Relaxed structures: R-3m BaGeF6(11-20) on Imm2 SrSi6N8(100)

3 cells of BaGeF6(11-20) on 2 of SrSi6N8(100), with [1-10-1] along [001]; the film is strained by +2.1% and −1.8% in the plane and −0.2% along its normal. The learned potential PET-MAD placed the film on the substrate, for up to three pairs of terminations. DFT then relaxed up to 6 Å on each side of the interface, with the rest of the substrate held and the rest of the film rigid, and the same atoms of each slab alone.

The interface (15 Ba, 90 F, 15 Ge, 80 N, 60 Si and 10 Sr atoms), relaxed in r2SCAN+rVV10:
270
Lattice="4.8067 0 0 0 18.5368 0 0 0 51.2" pbc="T T F"
N 0.351 4.637 6.514
N 0.351 13.905 6.514
N 3.149 2.546 7.333
Si 4.588 3.321 7.306
Si 4.583 5.946 7.312
N 3.149 6.727 7.333
N 3.149 11.814 7.333
Si 4.588 12.59 7.306
Si 4.583 15.214 7.312
N 3.149 15.996 7.333
Si 2.374 3.365 8.608
Si 2.373 5.908 8.608
Si 2.374 12.633 8.608
Si 2.373 15.176 8.608
N 0.699 2.849 8.695
N 0.699 6.42 8.698
N 0.699 12.118 8.695
N 0.699 15.688 8.698
Sr 4.745 9.264 8.971
Sr 4.745 18.533 8.971
N 3.056 2.812 10.152
N 3.057 6.452 10.155
N 3.056 12.08 10.152
N 3.057 15.721 10.155
Si 4.763 3.138 10.301
Si 4.765 6.125 10.303
N 2.616 9.266 10.332
Si 4.763 12.406 10.301
Si 4.765 15.394 10.303
N 2.616 18.535 10.332
Si 2.351 1.507 11.048
N 0.305 4.631 10.957
Si 2.351 7.758 11.048
Si 2.351 10.775 11.048
N 0.305 13.899 10.957
Si 2.351 17.027 11.048
N 0.641 1.814 11.204
N 0.641 7.451 11.207
N 0.641 11.082 11.204
N 0.641 16.72 11.207
Si 4.715 1.177 12.643
N 3.054 1.702 12.643
Sr 2.403 4.634 12.643
N 3.054 7.567 12.643
Si 4.715 8.091 12.643
Si 4.715 10.446 12.643
N 3.054 10.97 12.643
Sr 2.403 13.903 12.643
N 3.054 16.835 12.643
Si 4.715 17.359 12.643
N 0.646 1.829 14.074
N 0.646 7.439 14.074
N 0.646 11.097 14.074
N 0.646 16.708 14.074
Si 2.349 1.487 14.243
Si 2.349 7.781 14.243
Si 2.349 10.756 14.243
Si 2.349 17.05 14.243
N 0.268 4.634 14.28
N 0.268 13.903 14.28
N 2.671 0 14.937
N 2.671 9.268 14.937
Si 4.753 3.147 14.974
Si 4.753 6.121 14.974
Si 4.753 12.415 14.974
Si 4.753 15.39 14.974
N 3.05 2.805 15.143
N 3.05 6.463 15.143
N 3.05 12.074 15.143
N 3.05 15.732 15.143
Sr 0 0 16.574
N 0.65 2.933 16.574
Si 2.312 3.457 16.574
Si 2.312 5.812 16.574
N 0.65 6.336 16.574
Sr 0 9.268 16.574
N 0.65 12.201 16.574
Si 2.312 12.725 16.574
Si 2.312 15.08 16.574
N 0.65 15.604 16.574
N 3.05 2.805 18.006
N 3.05 6.463 18.006
N 3.05 12.074 18.006
N 3.05 15.732 18.006
N 2.671 0 18.212
Si 4.753 3.147 18.174
Si 4.753 6.121 18.174
N 2.671 9.268 18.212
Si 4.753 12.415 18.174
Si 4.753 15.39 18.174
Si 2.349 1.487 18.906
N 0.268 4.634 18.868
Si 2.349 7.781 18.906
Si 2.349 10.756 18.906
N 0.268 13.903 18.868
Si 2.349 17.05 18.906
N 0.646 1.829 19.074
N 0.646 7.439 19.074
N 0.646 11.097 19.074
N 0.646 16.708 19.074
Si 4.715 1.177 20.506
N 3.054 1.702 20.506
Sr 2.403 4.634 20.506
N 3.054 7.567 20.506
Si 4.715 8.091 20.506
Si 4.715 10.446 20.506
N 3.054 10.97 20.506
Sr 2.403 13.903 20.506
N 3.054 16.835 20.506
Si 4.715 17.359 20.506
N 0.669 7.407 21.901
N 0.657 11.134 21.898
N 0.643 1.8 21.965
N 0.63 16.74 21.957
Si 2.361 1.506 22.112
N 0.245 4.618 22.06
Si 2.35 7.768 22.112
Si 2.338 10.77 22.096
Si 2.35 17.026 22.107
N 0.284 13.921 22.174
Si 4.765 3.174 22.825
Si 4.774 6.105 22.791
N 2.643 9.273 22.809
Si 4.765 12.411 22.836
N 2.634 18.534 22.829
Si 4.74 15.395 22.86
N 3.075 2.782 23.034
N 3.076 6.451 22.989
N 3.06 12.079 22.974
N 3.038 15.734 23.011
Sr 0.063 18.52 24.086
N 0.69 3.013 24.427
N 0.712 6.207 24.381
N 0.684 12.16 24.431
Si 2.393 3.44 24.522
Si 2.41 5.829 24.484
Si 2.349 12.696 24.463
Si 2.312 15.098 24.501
N 0.65 15.694 24.453
Sr 4.017 9.532 24.813
N 3.125 6.582 25.835
N 3.129 11.948 25.757
N 3.099 2.741 25.907
Si 4.697 3.152 25.938
Si 4.728 6.182 25.87
Si 4.677 12.495 25.926
Si 4.616 15.35 25.932
N 3.025 15.751 25.875
F 0.562 7.459 26.688
N 0.24 13.925 26.685
F 0.628 1.955 26.768
N 0.318 4.683 26.783
F 0.657 11.308 26.991
F 0.527 16.531 27.084
F 2.62 9.595 27.181
F 3.176 17.561 27.878
Ba 2.223 14.228 28.279
F 0.426 0.235 28.412
Ge 1.791 10.59 28.447
F 3.052 11.81 28.448
Ba 2.696 1.561 28.536
Ge 0.664 4.639 28.543
F 0.529 9.351 28.5
Ba 3.493 7.547 28.643
F 1.221 6.354 28.772
Ge 4.624 17.158 28.817
F 0.15 2.958 28.942
F 4.269 15.461 29.128
F 2.238 4.151 29.167
F 0.873 11.609 29.575
F 1.378 16.82 29.605
F 2.691 9.75 29.748
F 4.386 5.131 29.881
F 3.815 17.742 30.27
F 1.144 0.969 31.057
F 3.653 2.191 31.12
F 2.796 7.128 31.121
F 0.533 8.416 31.083
F 4.354 13.355 31.063
F 2.137 14.642 31.082
F 0.852 3.259 32.212
Ge 0.058 1.624 32.329
Ge 1.662 7.835 32.341
F 2.479 9.442 32.328
Ba 0.082 10.957 32.257
F 2.466 12.391 32.337
Ge 3.284 14.019 32.319
F 4.097 15.636 32.297
Ba 1.723 17.103 32.34
Ba 3.282 4.723 32.383
F 0.878 6.196 32.358
F 4.091 0.028 32.528
F 1.226 1.069 33.583
F 3.752 2.292 33.588
F 2.828 7.248 33.583
F 0.548 8.471 33.588
F 4.43 13.427 33.583
F 2.15 14.65 33.588
F 2.022 4.156 34.697
F 4.545 5.376 34.702
F 3.624 10.335 34.697
F 1.341 11.555 34.702
F 0.419 16.514 34.697
F 2.943 17.734 34.702
F 0.083 0.197 35.952
Ba 2.487 1.68 35.956
F 0.08 3.161 35.96
Ge 0.884 4.768 35.956
F 1.685 6.375 35.952
Ba 4.089 7.859 35.956
F 1.683 9.34 35.96
Ge 2.486 10.947 35.956
F 3.287 12.554 35.952
Ba 0.885 14.037 35.956
F 3.285 15.519 35.96
Ge 4.088 17.126 35.956
F 2.027 4.158 37.212
F 4.553 5.382 37.217
F 3.629 10.337 37.212
F 1.349 11.561 37.217
F 0.425 16.516 37.212
F 2.951 17.74 37.217
F 1.221 1.066 38.325
F 3.744 2.287 38.331
F 2.823 7.245 38.325
F 0.54 8.466 38.331
F 4.425 13.424 38.325
F 2.142 14.645 38.331
F 4.114 0.058 39.601
Ge 0.086 1.683 39.572
F 0.861 3.308 39.575
Ba 3.286 4.771 39.639
F 0.91 6.237 39.601
Ge 1.688 7.862 39.572
F 2.463 9.486 39.575
Ba 0.081 10.949 39.639
F 2.512 12.416 39.601
Ge 3.29 14.041 39.572
F 4.065 15.665 39.575
Ba 1.684 17.128 39.639
F 1.232 1.083 40.827
F 3.765 2.297 40.837
F 2.834 7.261 40.827
F 0.56 8.476 40.837
F 4.436 13.44 40.827
F 2.163 14.655 40.837
F 1.963 4.123 42.018
F 4.58 5.386 42.036
F 3.565 10.302 42.018
F 1.375 11.565 42.036
F 0.361 16.481 42.018
F 2.977 17.744 42.036
Ba 2.488 1.675 43.168
Ba 4.09 7.853 43.168
Ba 0.885 14.032 43.168
F 0.147 0.191 43.286
F 0.018 3.15 43.328
Ge 0.882 4.762 43.34
F 1.749 6.37 43.286
F 1.62 9.329 43.328
Ge 2.485 10.941 43.34
F 3.351 12.549 43.286
F 3.222 15.508 43.328
Ge 4.087 17.119 43.34
F 1.997 4.043 44.517
F 4.603 5.5 44.533
F 3.599 10.222 44.517
F 1.398 11.679 44.533
F 0.395 16.401 44.517
F 3 17.858 44.533

The strained slab of R-3m BaGeF6(11-20) alone (15 Ba, 90 F and 15 Ge atoms), relaxed in r2SCAN+rVV10:
120
Lattice="4.8067 0 0 0 18.5368 0 0 0 30.24" pbc="T T F"
F 1.915 4.099 6.586
F 4.519 5.551 6.58
F 3.511 10.273 6.575
F 1.31 11.728 6.581
F 0.308 16.447 6.584
F 2.909 17.905 6.588
F 0.078 0.256 7.783
F 4.754 3.21 7.796
Ge 0.808 4.822 7.768
F 1.675 6.434 7.801
F 1.543 9.392 7.802
Ge 2.413 10.999 7.766
F 3.281 12.607 7.785
F 3.156 15.57 7.809
Ge 4.018 17.184 7.767
Ba 2.413 1.735 7.932
Ba 4.016 7.913 7.933
Ba 0.814 14.088 7.933
F 1.909 4.198 9.077
F 4.52 5.45 9.082
F 3.514 10.373 9.075
F 1.322 11.627 9.079
F 0.319 16.553 9.07
F 2.929 17.814 9.083
F 1.139 1.12 10.243
F 3.682 2.341 10.247
F 2.751 7.307 10.249
F 0.472 8.519 10.25
F 4.348 13.483 10.245
F 2.071 14.691 10.25
F 4.039 0.11 11.495
Ge 0.011 1.734 11.508
F 0.79 3.354 11.489
Ba 3.213 4.823 11.454
F 0.83 6.291 11.5
Ge 1.615 7.916 11.508
F 2.398 9.537 11.493
Ba 0.013 11.003 11.456
F 2.435 12.47 11.504
Ge 3.215 14.092 11.508
F 4 15.712 11.491
Ba 1.615 17.18 11.453
F 1.155 1.125 12.748
F 2.757 7.304 12.748
F 4.36 13.482 12.748
F 3.682 2.348 12.753
F 0.477 8.527 12.753
F 2.08 14.706 12.753
F 1.951 4.212 13.862
F 4.475 5.432 13.867
F 3.553 10.39 13.862
F 1.27 11.611 13.867
F 0.349 16.569 13.862
F 2.873 17.79 13.867
F 0.012 0.252 15.117
Ba 2.417 1.735 15.121
F 0.01 3.217 15.125
Ge 0.813 4.824 15.121
F 1.615 6.431 15.117
Ba 4.019 7.914 15.121
F 1.612 9.396 15.125
Ge 2.415 11.003 15.121
F 3.217 12.61 15.117
Ba 0.814 14.093 15.121
F 3.214 15.575 15.125
Ge 4.018 17.182 15.121
F 1.956 4.214 16.377
F 4.483 5.438 16.381
F 3.558 10.393 16.377
F 1.278 11.617 16.381
F 0.354 16.572 16.377
F 2.881 17.796 16.381
F 1.15 1.122 17.49
F 3.674 2.343 17.495
F 2.752 7.301 17.49
F 0.469 8.522 17.495
F 4.354 13.48 17.49
F 2.072 14.7 17.495
Ge 0.015 1.739 18.736
F 0.79 3.363 18.739
Ge 1.617 7.918 18.736
F 2.392 9.542 18.739
Ge 3.22 14.097 18.736
F 3.994 15.721 18.739
F 4.044 0.114 18.766
Ba 3.215 4.826 18.804
F 0.839 6.293 18.766
Ba 0.011 11.005 18.804
F 2.442 12.472 18.766
Ba 1.613 17.184 18.804
F 1.161 1.138 19.991
F 3.694 2.352 20.002
F 2.763 7.317 19.991
F 0.49 8.531 20.002
F 4.366 13.496 19.991
F 2.092 14.71 20.002
F 1.892 4.179 21.183
F 4.509 5.442 21.201
F 3.495 10.358 21.183
F 1.304 11.621 21.201
F 0.29 16.537 21.183
F 2.907 17.8 21.201
Ba 2.417 1.73 22.333
Ba 4.019 7.909 22.333
Ba 0.815 14.088 22.333
F 0.076 0.247 22.45
F 4.754 3.206 22.493
Ge 0.812 4.817 22.505
F 1.678 6.426 22.45
F 1.549 9.385 22.493
Ge 2.414 10.996 22.505
F 3.281 12.605 22.45
F 3.152 15.564 22.493
Ge 4.016 17.175 22.505
F 1.927 4.098 23.682
F 4.532 5.556 23.698
F 3.529 10.277 23.682
F 1.327 11.735 23.698
F 0.325 16.456 23.682
F 2.93 17.914 23.698
